Relaxed structures from a DFT study of CpH adsorbed on Ru/Si-terminated CsCl-type RuSi(110)

They can include metastable forms and reference structures, such as a clean host or a free molecule. Learned potentials proposed many of the starting structures, and made any amorphous part.

A slab (C5H6Ru32Si32), relaxed in rev-vdW-DF2 with the first 32 atoms held:
75
Lattice="10.1525 0 0 -3.3842 9.5719 0 0 0 22.5" pbc="T T F"
Ru 0.846 1.196 6
Si 3.384 1.196 6
Ru 5.922 1.196 6
Si 8.46 1.196 6
Si 0 3.59 6
Ru 2.538 3.59 6
Si 5.076 3.59 6
Ru 7.614 3.59 6
Ru -0.846 5.982 6
Si 1.692 5.982 6
Ru 4.23 5.982 6
Si 6.768 5.982 6
Si -1.692 8.375 6
Ru 0.846 8.375 6
Si 3.384 8.375 6
Ru 5.922 8.375 6
Si 0 0 8.072
Ru 2.538 0 8.072
Si 5.076 0 8.072
Ru 7.614 0 8.072
Ru -0.846 2.393 8.072
Si 1.692 2.393 8.072
Ru 4.23 2.393 8.072
Si 6.768 2.393 8.072
Si -1.692 4.786 8.072
Ru 0.846 4.786 8.072
Si 3.384 4.786 8.072
Ru 5.922 4.786 8.072
Ru -2.538 7.179 8.072
Si 0 7.179 8.072
Ru 2.538 7.179 8.072
Si 5.076 7.179 8.072
Ru 0.811 1.225 10.129
Ru 5.959 1.169 10.123
Ru 2.53 3.587 10.085
Ru 7.652 3.564 10.123
Ru -0.848 5.976 10.086
Ru 4.23 5.991 10.085
Ru 0.851 8.38 10.086
Ru 5.884 8.399 10.128
Si 3.386 1.194 10.172
Si 8.46 1.197 10.246
Si 0.004 3.595 10.211
Si 5.056 3.603 10.181
Si 1.691 5.983 10.159
Si 6.771 5.982 10.172
Si -1.67 8.36 10.184
Si 3.38 8.369 10.211
Ru 2.56 0.015 12.12
Ru 4.213 2.38 12.112
Si 6.723 2.425 12.142
Ru 0.863 4.814 12.122
Ru 5.929 4.806 12.112
Ru 2.517 7.154 12.122
Ru 7.608 7.153 12.12
Si -3.314 9.523 12.13
Ru 7.627 0.034 12.323
Si 1.702 2.423 12.256
Ru 9.277 2.37 12.323
Si -1.683 4.789 12.269
Si 3.405 4.771 12.296
Si -0.023 7.195 12.289
Si 5.052 7.159 12.256
Si 1.693 9.562 12.27
C 8.637 0.158 14.377
C 9.497 1.382 14.377
C 7.289 0.558 14.553
C 8.664 2.515 14.554
H 6.43 2.623 14.604
H 0.395 1.338 14.669
H 5.65 8.757 14.667
H -1.105 3.458 14.944
H 3.149 9.449 14.945
C 7.285 2.022 14.959
H 7.232 2.058 16.067

A slab (C5H6Ru32Si32), relaxed in rev-vdW-DF2 with the first 32 atoms held:
75
Lattice="10.1525 0 0 -3.3842 9.5719 0 0 0 22.5" pbc="T T F"
Ru 0.846 1.196 6
Si 3.384 1.196 6
Ru 5.922 1.196 6
Si 8.46 1.196 6
Si 0 3.59 6
Ru 2.538 3.59 6
Si 5.076 3.59 6
Ru 7.614 3.59 6
Ru -0.846 5.982 6
Si 1.692 5.982 6
Ru 4.23 5.982 6
Si 6.768 5.982 6
Si -1.692 8.375 6
Ru 0.846 8.375 6
Si 3.384 8.375 6
Ru 5.922 8.375 6
Si 0 0 8.072
Ru 2.538 0 8.072
Si 5.076 0 8.072
Ru 7.614 0 8.072
Ru -0.846 2.393 8.072
Si 1.692 2.393 8.072
Ru 4.23 2.393 8.072
Si 6.768 2.393 8.072
Si -1.692 4.786 8.072
Ru 0.846 4.786 8.072
Si 3.384 4.786 8.072
Ru 5.922 4.786 8.072
Ru -2.538 7.179 8.072
Si 0 7.179 8.072
Ru 2.538 7.179 8.072
Si 5.076 7.179 8.072
Ru 0.856 1.199 10.087
Ru 5.896 1.225 10.119
Ru 2.568 3.57 10.109
Ru 7.609 3.627 10.075
Ru -0.838 6.001 10.082
Ru 4.255 5.975 10.103
Ru 0.857 8.385 10.09
Ru 5.937 8.376 10.076
Si 3.372 1.188 10.199
Si 8.445 1.202 10.183
Si -0.012 3.591 10.166
Si 1.677 5.989 10.18
Si 6.782 5.995 10.181
Si -1.689 8.371 10.17
Si 3.382 8.365 10.169
Si 5.093 3.569 10.253
Ru -0.839 2.393 12.105
Ru 0.808 4.767 12.117
Si 3.3 4.82 12.148
Ru -2.532 7.174 12.12
Ru 2.525 7.178 12.129
Ru -0.856 9.539 12.123
Ru 4.235 9.522 12.1
Si 5.083 0.012 12.212
Ru 5.891 4.766 12.223
Si 6.76 9.567 12.236
Si 1.683 2.38 12.281
Ru 4.214 2.418 12.272
Si 8.406 4.745 12.25
Si 5.074 7.15 12.281
Si -0.003 7.151 12.277
Si 6.855 2.297 12.63
C 4.43 3.469 14.384
C 5.558 4.436 14.401
C 4.928 2.145 14.464
C 6.435 2.23 14.542
H 3.414 3.749 14.667
H 5.33 5.414 14.836
H 4.354 1.307 14.858
H 7.693 4.024 14.904
H 6.939 1.411 15.069
C 6.677 3.643 15.084
H 6.5 3.644 16.18
